Relaxed point defects in AlAgMg2Te4 (I-42m)

Each is one defect in a periodic cell, named by the atoms that it adds and removes. Nearby atoms may have rearranged, and its site needn't be the most stable one. Unless it was free, the lattice is the bulk crystal's, which may come from another functional.

One Te vacancy (Ag6Al6Mg12Te23, charge +2), relaxed in r2SCAN+rVV10:
47
Lattice="3.2007 -9.6021 -6.2074 3.2007 9.6021 -6.2074 9.6021 -3.2007 6.2074" pbc="T T T"
Mg 6.444 -3.283 -9.325
Mg 10.037 -0.335 -8.88
Mg 6.079 3.643 -8.895
Te 4.694 -4.744 -7.727
Te 8.026 -1.692 -7.675
Te 4.733 1.635 -7.679
Ag 6.804 -6.003 -6.576
Al 3.238 -3.169 -6.217
Al 9.605 -3.188 -6.179
Ag 12.697 0.007 -6.249
Ag 6.39 6.267 -6.221
Ag 6.412 0.005 -6.135
Al 9.597 3.195 -6.14
Te 4.711 -1.662 -4.688
Te 11.101 -1.624 -4.708
Te 8.077 1.677 -4.683
Te 4.741 4.657 -4.702
Te 8.133 -4.67 -4.627
Te 14.468 -4.742 -4.633
Mg 9.521 6.376 -3.203
Mg 9.704 -6.367 -3.128
Mg 6.442 -3.101 -3.116
Mg 12.753 -3.136 -3.125
Mg 3.165 0.026 -3.145
Mg 9.602 0.033 -3.063
Mg 6.411 3.173 -3.057
Te 11.196 -11.276 -1.549
Te 7.965 -7.796 -1.514
Te 11.323 -4.853 -1.498
Te 5.003 -4.835 -1.505
Te 1.546 -1.608 -1.539
Te 7.943 -1.493 -1.471
Te 4.852 1.476 -1.499
Te 11.325 1.535 -1.501
Te 7.919 4.898 -1.484
Al 12.343 5.931 -0.454
Ag 9.583 -3.233 -0.033
Al 6.423 0.02 0.012
Al 12.784 -0.033 0.011
Ag 9.616 3.201 -0.031
Te 11.296 -7.985 1.387
Te 4.812 -1.529 1.411
Te 7.939 -4.872 1.507
Te 11.243 -1.556 1.464
Te 7.953 1.526 1.496
Mg 9.611 -6.475 2.992
Mg 9.618 -0.032 3.057

One Te vacancy (Ag6Al6Mg12Te23, charge -2), loosely relaxed in r2SCAN+rVV10:
47
Lattice="3.2007 -9.6021 -6.2074 3.2007 9.6021 -6.2074 9.6021 -3.2007 6.2074" pbc="T T T"
Al 6.289 0.357 -11.907
Mg 6.373 -3.243 -9.213
Te 8.181 -1.502 -7.946
Te 4.847 1.735 -7.908
Te 4.836 -4.904 -7.488
Al 9.597 -3.051 -6.308
Ag 6.409 -0.005 -6.343
Al 3.307 3.149 -6.293
Al 3.23 -3.26 -6.172
Ag 6.131 -6.933 -5.37
Te 8.074 -4.636 -4.832
Te 14.367 -4.894 -4.665
Te 4.727 -1.62 -4.713
Te 11.192 -1.65 -4.738
Te 8.05 1.681 -4.708
Te 4.726 4.728 -4.727
Mg 3.77 -6.959 -3.87
Mg 6.382 -8.981 -3.584
Mg 9.522 -6.34 -3.145
Mg 6.358 -3.256 -3.116
Mg 12.827 -3.251 -3.078
Mg 9.618 -0.006 -3.146
Mg 6.343 3.178 -3.074
Mg 3.157 -0.021 -3.002
Te 4.792 -5.034 -1.642
Te 11.245 -11.282 -1.544
Te 7.951 -7.912 -1.456
Te 11.28 -4.934 -1.474
Te 7.906 -1.529 -1.521
Te 11.313 1.497 -1.524
Te 7.901 4.906 -1.529
Te 4.777 1.595 -1.368
Te 1.397 -1.331 -1.311
Ag 3.171 -3.218 -0.192
Ag 9.73 -9.513 0.007
Al 6.383 -6.367 -0.029
Ag 9.6 -3.207 0.027
Al 6.35 -0.025 -0.009
Ag 9.517 3.113 -0.036
Te 7.923 -4.892 1.542
Te 4.758 -1.499 1.451
Te 11.333 -1.514 1.472
Te 7.873 1.486 1.536
Te 11.449 -7.999 1.635
Mg 6.353 -3.132 3.062
Mg 9.724 -6.352 3.201
Mg 9.633 0.001 3.152

One Te vacancy (Ag6Al6Mg12Te23, charge +1, atomic moments summing to 0.4 μB), loosely relaxed in r2SCAN+rVV10:
47
Lattice="3.2007 -9.6021 -6.2074 3.2007 9.6021 -6.2074 9.6021 -3.2007 6.2074" pbc="T T T"
Mg 6.385 -3.288 -9.294
Mg 10.077 -0.401 -8.864
Mg 5.995 3.698 -8.841
Te 4.675 -4.794 -7.701
Te 8.027 -1.702 -7.649
Te 4.712 1.641 -7.629
Ag 6.815 -6.035 -6.564
Ag 12.661 -0.052 -6.339
Ag 6.355 6.245 -6.307
Al 3.231 -3.208 -6.193
Al 9.618 3.191 -6.172
Al 9.598 -3.172 -6.142
Ag 6.422 0.011 -6.122
Al 3.189 3.163 -6.129
Te 4.706 -1.667 -4.686
Te 11.106 -1.621 -4.668
Te 8.104 1.689 -4.683
Te 4.75 4.683 -4.662
Te 8.139 -4.689 -4.608
Te 14.686 -4.514 -4.468
Mg 9.758 -6.403 -3.155
Mg 12.747 -3.171 -3.087
Mg 6.444 -3.097 -3.113
Mg 3.117 -0.036 -3.091
Mg 9.623 0.06 -3.031
Mg 6.438 3.193 -3.046
Te 7.961 -7.807 -1.561
Te 11.196 -11.296 -1.548
Te 5.005 -4.858 -1.53
Te 11.303 -4.876 -1.459
Te 1.511 -1.607 -1.507
Te 7.95 -1.485 -1.468
Te 4.876 1.472 -1.53
Te 11.369 1.536 -1.468
Te 7.917 4.951 -1.477
Al 11.804 5.402 -0.857
Ag 9.925 3.532 -0.065
Ag 9.595 -3.207 -0.003
Al 6.455 0.063 0.024
Te 11.251 -8.023 1.371
Te 4.812 -1.519 1.361
Te 8.069 1.634 1.368
Te 7.931 -4.876 1.485
Te 11.24 -1.543 1.53
Mg 9.653 -6.43 3.003
Mg 6.355 -3.166 2.995
Mg 9.521 -0.033 3.067

One Mg vacancy (Ag6Al6Mg11Te24, charge -2), relaxed in r2SCAN+rVV10:
47
Lattice="3.2007 -9.6021 -6.2074 3.2007 9.6021 -6.2074 9.6021 -3.2007 6.2074" pbc="T T T"
Mg 6.396 -3.189 -9.302
Te 4.824 1.871 -7.847
Te 4.721 -4.707 -7.689
Te 8.087 -1.642 -7.708
Ag 6.288 0.101 -6.298
Al 3.247 3.131 -6.261
Al 3.288 -9.575 -6.16
Al 9.59 -3.175 -6.196
Ag 6.297 -6.499 -6.108
Te 8.048 -4.712 -4.718
Te 14.481 -4.705 -4.701
Te 4.742 -1.665 -4.734
Te 11.158 -1.674 -4.709
Te 8.083 1.68 -4.729
Te 4.707 4.73 -4.714
Te 4.553 -7.997 -4.568
Mg 6.347 -9.523 -3.19
Mg 9.576 -6.382 -3.097
Mg 3.197 -0.041 -3.1
Mg 9.611 0.009 -3.123
Mg 6.391 3.193 -3.131
Mg 6.299 -3.271 -3.039
Mg 12.891 -3.119 -3.016
Te 4.783 -5.067 -1.65
Te 11.29 -11.289 -1.478
Te 7.932 -7.936 -1.49
Te 11.296 -4.867 -1.521
Te 1.523 -1.564 -1.494
Te 7.907 -1.531 -1.522
Te 4.861 1.528 -1.485
Te 11.284 1.518 -1.499
Te 7.905 4.887 -1.504
Al 6.359 -6.336 -0.069
Ag 3.303 -3.314 -0.095
Ag 9.597 -3.212 0.007
Al 6.394 -0.014 -0.003
Ag 9.619 3.209 0.003
Ag 9.695 -9.48 0.085
Al 12.732 -6.433 0.059
Te 7.926 -4.902 1.513
Te 4.863 -1.541 1.488
Te 11.283 -1.525 1.51
Te 7.918 1.522 1.505
Te 11.463 -8.014 1.634
Mg 9.677 -6.486 3.022
Mg 6.424 -3.193 3.108
Mg 9.609 -0.001 3.132

One Mg vacancy (Ag6Al6Mg11Te24, charge -1, atomic moments summing to 0.6 μB), relaxed in r2SCAN+rVV10:
47
Lattice="3.2007 -9.6021 -6.2074 3.2007 9.6021 -6.2074 9.6021 -3.2007 6.2074" pbc="T T T"
Mg 6.413 -3.184 -9.317
Te 4.822 1.88 -7.857
Te 4.742 -4.711 -7.705
Te 8.08 -1.64 -7.702
Ag 6.299 0.105 -6.296
Al 3.268 -9.573 -6.158
Al 3.181 -3.237 -6.16
Al 9.584 -3.187 -6.194
Al 3.245 3.14 -6.248
Ag 6.317 -6.479 -6.135
Te 8.047 -4.715 -4.709
Te 14.48 -4.707 -4.704
Te 4.743 -1.653 -4.731
Te 11.145 -1.679 -4.704
Te 8.067 1.686 -4.727
Te 4.723 4.728 -4.722
Te 4.587 -7.98 -4.59
Mg 6.357 -9.542 -3.157
Mg 9.597 -6.374 -3.101
Mg 3.19 -0.027 -3.096
Mg 9.598 0.008 -3.119
Mg 6.383 3.197 -3.114
Mg 6.317 -3.259 -3.035
Mg 12.885 -3.132 -3.018
Te 4.792 -5.082 -1.668
Te 11.295 -11.29 -1.489
Te 7.927 -7.907 -1.482
Te 11.301 -4.874 -1.491
Te 1.538 -1.558 -1.477
Te 7.903 -1.527 -1.513
Te 4.855 1.524 -1.477
Te 11.285 1.512 -1.498
Te 7.904 4.882 -1.496
Ag 3.308 -3.322 -0.099
Ag 9.643 -9.533 0.035
Al 6.356 -6.324 -0.03
Ag 9.593 -3.203 0.003
Al 6.391 -0.011 0.007
Ag 9.614 3.206 0.002
Te 7.94 -4.891 1.522
Te 4.855 -1.553 1.484
Te 11.286 -1.528 1.503
Te 7.919 1.521 1.507
Te 11.393 -8.037 1.565
Mg 9.667 -6.472 3.065
Mg 6.412 -3.2 3.116
Mg 9.615 0 3.119

One Al vacancy (Ag6Al5Mg12Te24, charge -3), relaxed in r2SCAN+rVV10:
47
Lattice="3.2007 -9.6021 -6.2074 3.2007 9.6021 -6.2074 9.6021 -3.2007 6.2074" pbc="T T T"
Mg 6.246 -3.152 -9.372
Te 8.105 -1.705 -7.769
Te 4.706 1.696 -7.752
Te 4.734 -4.787 -7.698
Ag 6.431 0.012 -6.3
Al 3.213 -3.267 -6.21
Al 9.629 -3.179 -6.231
Ag 6.356 -6.497 -6.027
Te 4.634 -8.187 -4.764
Te 14.571 -4.632 -4.761
Te 4.76 -1.681 -4.758
Te 8.109 -4.715 -4.713
Te 11.151 -1.683 -4.694
Te 8.081 1.681 -4.704
Te 4.708 4.74 -4.704
Mg 6.343 -9.466 -3.171
Mg 3.344 -6.478 -3.172
Mg 12.873 -3.341 -3.16
Mg 9.611 -6.415 -3.091
Mg 6.396 -3.215 -3.11
Mg 3.129 -0.143 -3.068
Mg 9.636 0 -3.095
Mg 6.383 3.226 -3.097
Te 11.368 -11.375 -1.454
Te 7.935 -7.918 -1.46
Te 4.885 -4.869 -1.466
Te 11.265 -4.888 -1.454
Te 7.919 -1.52 -1.492
Te 1.434 -1.424 -1.458
Te 4.851 1.514 -1.536
Te 11.291 1.547 -1.502
Te 7.949 4.894 -1.519
Ag 9.685 -9.689 -0.143
Ag 3.093 -3.135 -0.146
Al 6.434 -6.369 0.025
Al 6.346 0.006 0.002
Al 12.801 -0.005 -0.004
Ag 9.585 -3.199 0.087
Ag 9.673 3.286 0.142
Te 11.294 -7.979 1.499
Te 4.82 -1.518 1.475
Te 11.295 -1.503 1.535
Te 7.91 1.536 1.461
Te 7.913 -4.887 1.586
Mg 9.769 -6.355 3.166
Mg 6.447 -3.029 3.155
Mg 9.465 -0.065 3.167

One Al vacancy (Ag6Al5Mg12Te24, charge -2, atomic moments summing to 0.6 μB), relaxed in r2SCAN+rVV10:
47
Lattice="3.2007 -9.6021 -6.2074 3.2007 9.6021 -6.2074 9.6021 -3.2007 6.2074" pbc="T T T"
Mg 6.264 -3.121 -9.373
Te 8.109 -1.695 -7.77
Te 4.747 -4.766 -7.699
Te 4.704 1.69 -7.741
Ag 6.428 0.001 -6.294
Al 3.213 -3.254 -6.206
Al 9.616 -3.184 -6.228
Ag 6.347 -6.483 -6.039
Te 4.619 -8.194 -4.793
Te 14.549 -4.612 -4.774
Te 8.103 -4.721 -4.709
Te 4.76 -1.683 -4.747
Te 11.152 -1.697 -4.694
Te 8.074 1.674 -4.71
Te 4.701 4.763 -4.708
Mg 6.334 -9.456 -3.169
Mg 3.325 -6.506 -3.163
Mg 9.618 -6.41 -3.091
Mg 12.859 -3.334 -3.137
Mg 6.402 -3.212 -3.106
Mg 3.171 -0.09 -3.092
Mg 9.639 0.006 -3.102
Mg 6.38 3.223 -3.108
Te 11.356 -11.421 -1.479
Te 7.954 -7.939 -1.463
Te 4.869 -4.873 -1.479
Te 7.925 -1.514 -1.497
Te 1.424 -1.38 -1.487
Te 4.861 1.53 -1.516
Te 11.283 1.558 -1.498
Te 7.936 4.868 -1.499
Te 11.263 -4.89 -1.447
Ag 9.702 -9.69 -0.067
Ag 3.1 -3.122 -0.103
Al 6.421 -6.389 0.017
Al 6.372 0.01 0.001
Al 12.809 0.011 -0.016
Ag 9.584 -3.191 0.067
Ag 9.656 3.27 0.15
Te 11.305 -7.968 1.52
Te 4.822 -1.501 1.48
Te 11.31 -1.507 1.513
Te 7.931 1.505 1.507
Te 7.911 -4.886 1.551
Mg 9.713 -6.352 3.15
Mg 6.402 -3.119 3.123
Mg 9.551 -0.081 3.167

One interstitial Te atom (Ag6Al6Mg12Te25, charge -2), relaxed in r2SCAN+rVV10:
49
Lattice="3.2007 -9.6021 -6.2074 3.2007 9.6021 -6.2074 9.6021 -3.2007 6.2074" pbc="T T T"
Mg 9.513 -0.093 -9.358
Mg 6.382 -3.322 -9.304
Te 4.75 1.715 -7.795
Te 8.012 -1.735 -7.695
Te 4.675 -4.726 -7.613
Ag 6.457 -6.49 -6.321
Ag 6.19 -0.163 -6.286
Al 9.289 3.023 -6.254
Al 9.58 -3.236 -6.217
Al 15.899 -3.098 -6.14
Al 3.494 3.346 -6.147
Ag 12.47 0.162 -5.992
Te 7.752 1.557 -4.767
Te 4.987 5.003 -4.77
Te 4.742 -8.055 -4.713
Te 8.024 -4.748 -4.747
Te 4.598 -1.723 -4.656
Te 14.51 -4.737 -4.636
Te 10.983 -1.708 -4.604
Te 2.402 2.054 -4.304
Mg 3.176 -6.369 -3.214
Mg 6.328 -3.28 -3.187
Mg 9.604 0.227 -3.175
Mg 9.479 -6.374 -3.069
Mg 12.797 -3.177 -3.129
Mg 12.687 3.217 -3.062
Mg 6.254 3.185 -3.02
Mg 3.495 0.08 -2.845
Te 7.729 -1.33 -1.933
Te 1.339 -1.278 -1.663
Te 7.746 -7.951 -1.559
Te 11.283 -4.893 -1.555
Te 4.764 -4.849 -1.546
Te 7.935 4.936 -1.541
Te 11.321 1.504 -1.374
Te 5.156 1.439 -1.18
Te 11.06 -11.108 -1.099
Ag 9.588 -3.009 -0.748
Ag 3.132 -2.863 -0.277
Al 12.71 -6.399 0.04
Ag 9.595 3.298 -0.01
Al 6.877 -0.318 0.411
Te 11.166 -7.865 1.536
Te 4.797 -1.557 1.507
Te 7.564 -5.333 1.571
Te 8.631 -2.015 1.557
Te 8.009 1.732 1.675
Mg 6.549 -3.117 3.064
Mg 9.589 -0.071 3.192

One interstitial Te atom (Ag6Al6Mg12Te25, charge -1, atomic moments summing to 0.6 μB), loosely relaxed in r2SCAN+rVV10:
49
Lattice="3.2007 -9.6021 -6.2074 3.2007 9.6021 -6.2074 9.6021 -3.2007 6.2074" pbc="T T T"
Mg 9.585 -0.119 -9.389
Mg 6.312 3.164 -9.393
Mg 6.357 -3.366 -9.295
Te 8.02 -1.723 -7.752
Te 4.665 1.694 -7.721
Te 4.683 -4.685 -7.473
Ag 6.525 -6.58 -6.328
Al 9.599 -3.217 -6.278
Ag 6.306 -0.098 -6.269
Al 9.318 3.048 -6.291
Al 3.375 3.407 -6.206
Al 15.939 -3.149 -6.11
Ag 12.502 0.193 -5.983
Te 8.006 -4.712 -4.82
Te 4.974 4.986 -4.813
Te 4.757 -8.074 -4.696
Te 4.528 -1.563 -4.703
Te 7.858 1.6 -4.708
Te 14.498 -4.751 -4.616
Te 10.998 -1.708 -4.647
Te 2.355 2.394 -4.065
Mg 6.182 -3.278 -3.335
Mg 9.407 -6.338 -3.106
Mg 12.763 -3.184 -3.131
Mg 9.537 0.05 -3.121
Mg 12.65 3.258 -3.087
Mg 6.29 3.224 -3.026
Mg 3.367 0.131 -2.853
Te 7.73 -1.585 -1.876
Te 7.765 -7.96 -1.56
Te 4.747 -4.889 -1.598
Te 11.262 -4.928 -1.596
Te 1.379 -1.359 -1.592
Te 7.981 4.981 -1.611
Te 11.211 1.536 -1.436
Te 5.215 1.383 -1.277
Te 11.063 -11.156 -1.067
Ag 9.076 -3.677 -0.636
Ag 3.272 -2.9 -0.225
Ag 9.557 3.351 -0.007
Al 12.671 -6.347 0.071
Al 7.023 -0.338 0.357
Te 7.673 -5.132 1.388
Te 9.1 -1.915 1.506
Te 4.979 -1.542 1.5
Te 11.159 -7.849 1.579
Te 7.967 1.755 1.651
Mg 6.7 -3.061 3.063
Mg 9.385 0.117 3.421

One interstitial Ag atom (Ag7Al6Mg12Te24, charge +1), relaxed in r2SCAN+rVV10:
49
Lattice="3.2007 -9.6021 -6.2074 3.2007 9.6021 -6.2074 9.6021 -3.2007 6.2074" pbc="T T T"
Mg 6.46 -3.19 -9.287
Mg 6.395 3.211 -9.303
Te 4.749 -4.77 -7.657
Te 8.11 -1.658 -7.706
Te 4.733 1.701 -7.687
Al 3.187 -3.212 -6.159
Al 9.632 -3.189 -6.224
Ag 6.422 0.011 -6.216
Ag 12.79 -0.002 -6.2
Al 3.201 3.225 -6.211
Ag 6.401 6.386 -6.192
Ag 6.521 -6.512 -6.123
Te 4.712 -8.062 -4.717
Te 8.088 -4.703 -4.733
Te 14.568 -4.638 -4.686
Te 4.74 -1.673 -4.739
Te 11.129 -1.671 -4.697
Te 8.08 1.686 -4.716
Te 4.721 4.73 -4.694
Ag 12.802 -6.409 -3.24
Mg 6.408 -9.595 -3.136
Mg 9.533 -6.406 -3.106
Mg 6.379 -3.225 -3.131
Mg 12.815 -3.137 -3.087
Mg 3.193 -0.026 -3.144
Mg 9.623 0.04 -3.12
Mg 6.433 3.223 -3.115
Mg 12.786 3.192 -3.094
Te 7.922 -1.522 -1.578
Te 4.88 1.508 -1.574
Te 11.252 -11.277 -1.517
Te 7.912 -7.938 -1.499
Te 4.874 -4.876 -1.505
Te 11.237 -4.847 -1.454
Te 1.544 -1.543 -1.52
Te 11.253 1.554 -1.461
Te 7.959 4.863 -1.475
Al 6.339 -0.074 -0.107
Al 0.06 0.052 -0.1
Al 6.391 -6.406 -0.018
Ag 9.484 -3.096 0.086
Ag 9.602 3.212 0.118
Te 11.257 -7.939 1.507
Te 7.927 -4.899 1.489
Te 4.876 -1.536 1.485
Te 11.291 -1.524 1.482
Te 7.832 1.446 1.493
Mg 6.4 -3.224 3.081
Mg 9.591 -0.054 3.084

One interstitial Mg atom (Ag6Al6Mg13Te24, charge +1, atomic moments summing to 0.5 μB), loosely relaxed in r2SCAN+rVV10:
49
Lattice="3.2007 -9.6021 -6.2074 3.2007 9.6021 -6.2074 9.6021 -3.2007 6.2074" pbc="T T T"
Mg 6.453 -3.212 -9.272
Mg 6.371 3.214 -9.288
Te 8.157 -1.707 -7.691
Te 4.749 1.648 -7.679
Te 4.856 -4.645 -7.51
Al 9.696 -3.28 -6.27
Al 15.976 -3.239 -6.173
Ag 6.481 -0.029 -6.202
Al 3.261 3.208 -6.229
Ag 6.368 -6.502 -6.054
Al 3.212 -3.144 -6.136
Te 11.306 -1.762 -4.871
Te 8.19 -4.82 -4.78
Te 14.499 -4.79 -4.679
Te 4.73 -1.604 -4.673
Te 8.089 1.703 -4.727
Te 4.739 4.752 -4.746
Te 4.662 -8.132 -4.637
Te 11.201 -7.93 -4.357
Mg 9.665 -0.141 -3.439
Mg 6.356 -3.381 -3.322
Mg 6.431 -9.623 -3.111
Mg 12.846 -3.225 -3.1
Mg 3.101 -0.063 -3.075
Mg 6.354 3.17 -3.136
Mg 9.58 -6.229 -2.883
Te 7.996 -1.702 -1.841
Te 11.215 1.429 -1.566
Te 4.746 1.565 -1.565
Te 7.975 4.775 -1.563
Te 11.297 -11.335 -1.512
Te 7.914 -7.918 -1.49
Te 4.876 -4.861 -1.53
Te 1.455 -1.581 -1.477
Te 11.329 -4.76 -1.373
Ag 9.714 -9.529 -0.091
Al 6.354 0.108 -0.105
Al 6.386 -6.38 -0.036
Ag 3.24 -3.171 -0.022
Ag 9.526 -3.141 -0.007
Mg 9.201 0.037 -0.038
Ag 9.59 3.168 0.069
Te 4.908 -1.467 1.432
Te 11.265 -7.892 1.528
Te 7.879 -4.825 1.46
Te 11.204 -1.389 1.527
Mg 9.538 -6.344 3.041
Mg 6.351 -3.168 3.068
Mg 9.684 0.103 3.426

One interstitial Al atom (Ag6Al7Mg12Te24, charge +3), relaxed in r2SCAN+rVV10:
49
Lattice="3.2007 -9.6021 -6.2074 3.2007 9.6021 -6.2074 9.6021 -3.2007 6.2074" pbc="T T T"
Mg 6.629 -3.194 -9.208
Te 4.599 -4.714 -7.842
Te 8.173 -1.598 -7.67
Te 4.793 1.775 -7.621
Al 9.671 -3.175 -6.228
Ag 6.46 0.038 -6.189
Ag 12.747 -0.003 -6.202
Al 3.228 3.279 -6.173
Ag 6.531 -6.634 -6.093
Al 3.144 -3.227 -6.098
Te 7.995 -4.668 -4.851
Te 4.725 -1.658 -4.799
Te 4.631 -8.067 -4.729
Te 11.116 -1.65 -4.67
Te 8.104 1.718 -4.71
Te 4.78 4.746 -4.663
Te 14.55 -4.664 -4.509
Al 12.775 -6.424 -3.337
Mg 6.402 -9.578 -3.196
Mg 9.305 -6.389 -3.175
Mg 6.365 -3.189 -3.165
Mg 9.612 6.274 -3.176
Mg 3.205 -6.327 -3.078
Mg 3.182 -0.076 -3.133
Mg 9.661 0.121 -3.114
Mg 6.475 3.222 -3.09
Mg 12.778 3.19 -3.072
Mg 12.845 -2.943 -3.029
Te 11.307 -4.956 -1.661
Te 7.958 -1.496 -1.637
Te 4.884 1.498 -1.601
Te 11.153 -11.362 -1.474
Te 7.882 -7.967 -1.508
Te 4.904 -4.831 -1.517
Te 1.554 -1.587 -1.477
Te 11.243 1.608 -1.378
Te 8.003 4.828 -1.415
Al 6.327 -0.118 -0.192
Al 6.387 -6.399 -0.047
Ag 3.269 -3.209 0.055
Ag 9.421 -3.012 0.116
Ag 9.602 3.213 0.257
Te 7.993 -4.927 1.425
Te 11.337 -1.571 1.442
Te 11.212 -7.96 1.498
Te 4.949 -1.509 1.504
Te 7.839 1.45 1.611
Mg 9.538 -0.303 3.065
Al 9.655 -3.174 6.065

Te in place of one Ag atom (Ag5Al6Mg12Te25, charge +1), loosely relaxed in r2SCAN+rVV10:
48
Lattice="3.2007 -9.6021 -6.2074 3.2007 9.6021 -6.2074 9.6021 -3.2007 6.2074" pbc="T T T"
Mg 6.33 -3.216 -9.286
Te 8.292 -1.88 -7.813
Te 4.529 1.889 -7.811
Te 4.711 -4.774 -7.674
Te 5.822 -0.566 -6.734
Ag 6.395 -6.472 -6.197
Ag 12.742 -0.089 -6.185
Al 9.709 -3.302 -6.107
Te 8.1 1.721 -4.809
Te 4.736 -8.099 -4.651
Te 8.06 -4.764 -4.718
Te 14.513 -4.721 -4.72
Te 4.737 4.772 -4.667
Te 4.509 -1.877 -4.604
Te 11.122 -1.719 -4.622
Mg 9.604 0.117 -3.167
Mg 6.491 3.207 -3.159
Mg 6.502 -9.525 -3.085
Mg 9.593 -6.415 -3.099
Mg 3.314 -6.338 -3.084
Mg 12.82 -3.29 -3.087
Mg 6.536 -3.201 -3.043
Mg 3.179 0.143 -3.041
Te 11.3 -11.267 -1.466
Te 11.249 -4.892 -1.481
Te 4.941 -4.81 -1.472
Te 1.581 -1.49 -1.491
Te 7.972 -1.426 -1.531
Te 4.942 1.576 -1.515
Te 11.273 1.602 -1.509
Te 7.985 4.876 -1.508
Te 7.968 -7.892 -1.432
Al 12.644 -6.563 -0.053
Ag 3.219 -3.182 0.034
Ag 9.604 -3.13 -0.045
Al 0.029 0.007 0.004
Al 6.418 0.025 0.001
Ag 9.599 3.214 0.023
Al 6.462 -6.334 0.063
Al 12.731 0.149 0.092
Te 7.997 -4.784 1.504
Te 4.907 -1.495 1.507
Te 11.27 -1.49 1.488
Te 7.931 1.544 1.51
Te 11.204 -8.014 1.552
Mg 9.625 -6.335 3.113
Mg 6.441 -3.161 3.114
Mg 9.576 -0.003 3.103

Te in place of one Ag atom (Ag5Al6Mg12Te25, charge +2, atomic moments summing to 0.6 μB), relaxed in r2SCAN+rVV10:
48
Lattice="3.2007 -9.6021 -6.2074 3.2007 9.6021 -6.2074 9.6021 -3.2007 6.2074" pbc="T T T"
Al 6.409 0 -12.406
Mg 6.368 -3.231 -9.314
Te 8.309 -1.869 -7.779
Te 4.536 1.907 -7.78
Te 4.745 -4.765 -7.692
Te 6.066 -0.335 -6.521
Ag 6.389 -6.477 -6.194
Ag 12.808 -0.04 -6.19
Al 9.731 -3.324 -6.092
Te 4.725 -8.105 -4.665
Te 8.074 -4.784 -4.722
Te 14.505 -4.712 -4.675
Te 11.139 -1.675 -4.67
Te 8.11 1.741 -4.74
Te 4.744 4.772 -4.701
Te 4.561 -1.831 -4.606
Mg 6.5 -9.538 -3.129
Mg 9.614 -6.429 -3.11
Mg 3.286 -6.342 -3.142
Mg 12.784 -3.24 -3.116
Mg 9.612 0.016 -3.101
Mg 6.386 3.233 -3.093
Mg 6.535 -3.25 -3.048
Mg 3.137 0.131 -3.032
Te 11.295 -11.274 -1.471
Te 7.968 -7.922 -1.463
Te 11.262 -4.875 -1.499
Te 4.883 -4.825 -1.498
Te 1.539 -1.503 -1.497
Te 7.942 -1.48 -1.509
Te 4.913 1.537 -1.501
Te 11.259 1.595 -1.523
Te 7.987 4.856 -1.508
Al 12.699 -6.52 -0.1
Al 6.448 -6.344 -0.056
Ag 3.205 -3.154 0.007
Ag 9.574 -3.193 -0.025
Al 6.413 0.008 0.012
Ag 9.618 3.214 0.048
Al 12.688 0.148 0.104
Te 11.248 -7.941 1.523
Te 7.915 -4.848 1.501
Te 4.896 -1.52 1.495
Te 11.238 -1.513 1.481
Te 7.939 1.528 1.5
Mg 9.609 -6.341 3.095
Mg 6.424 -3.157 3.116
Mg 9.578 -0.004 3.11

Ag in place of one Te atom (Ag7Al6Mg12Te23, charge +3), relaxed in r2SCAN+rVV10:
48
Lattice="3.2007 -9.6021 -6.2074 3.2007 9.6021 -6.2074 9.6021 -3.2007 6.2074" pbc="T T T"
Mg 6.469 -3.353 -9.394
Mg 10.136 -0.263 -8.93
Mg 6.139 3.76 -8.923
Ag 5.857 -0.534 -8.822
Te 8.149 -1.727 -7.763
Te 4.688 1.77 -7.765
Te 4.735 -4.709 -7.725
Ag 6.819 -5.993 -6.558
Ag 6.428 6.264 -6.281
Al 3.292 -3.102 -6.238
Ag 6.498 0.096 -6.218
Al 9.66 -3.215 -6.124
Te 14.323 -4.885 -4.801
Te 4.786 -1.573 -4.75
Te 11.097 -1.522 -4.774
Te 8.102 1.727 -4.705
Te 4.808 4.647 -4.746
Te 8.138 -4.644 -4.619
Mg 12.673 -3.086 -3.214
Mg 3.225 0.058 -3.153
Mg 9.736 -6.313 -3.123
Mg 6.476 -3.016 -3.137
Mg 9.606 0.084 -3.069
Mg 6.426 3.17 -3.04
Te 11.24 -11.226 -1.51
Te 7.997 -7.733 -1.519
Te 5.078 -4.79 -1.533
Te 11.361 -4.797 -1.514
Te 1.604 -1.559 -1.52
Te 7.987 -1.454 -1.473
Te 4.875 1.496 -1.475
Te 11.381 1.557 -1.533
Te 7.934 4.944 -1.518
Al 12.38 5.958 -0.481
Ag 9.389 2.97 -0.248
Ag 9.547 -9.506 -0.065
Ag 9.588 -3.223 -0.053
Al 6.432 0.01 0.015
Al 6.437 -6.354 0.066
Al 12.734 0.01 0.08
Te 11.34 -7.899 1.365
Te 4.838 -1.551 1.394
Te 7.973 -4.837 1.523
Te 11.24 -1.561 1.475
Te 7.924 1.495 1.549
Mg 9.669 -6.406 2.993
Mg 6.386 -3.174 3.015
Mg 9.659 -0.007 3.08
